Relaxed structures from a DFT study of the gas-phase protolysis SiCl4 + CH3CH(CH3)OH → SiCl3OCH(CH3)2 + HCl

They can include metastable forms and fragments. Learned potentials proposed many of the starting structures.

A free molecule (3 C, 3 Cl, 7 H, 1 O and 1 Si atoms, singlet), relaxed in ωB97X-D3(BJ):
15
pbc="F F F"
C -0.946 -0.708 1.32
H -1.991 -0.43 1.112
H -0.914 -1.77 1.606
H -0.586 -0.106 2.167
C -0.087 -0.466 0.089
H 0.962 -0.722 0.325
C -0.531 -1.256 -1.131
H -1.566 -0.991 -1.397
H -0.486 -2.337 -0.924
H 0.119 -1.037 -1.991
O -0.159 0.943 -0.238
Si 1.127 1.906 -0.236
Cl 2.003 1.957 1.597
Cl 0.522 3.76 -0.748
Cl 2.532 1.257 -1.552
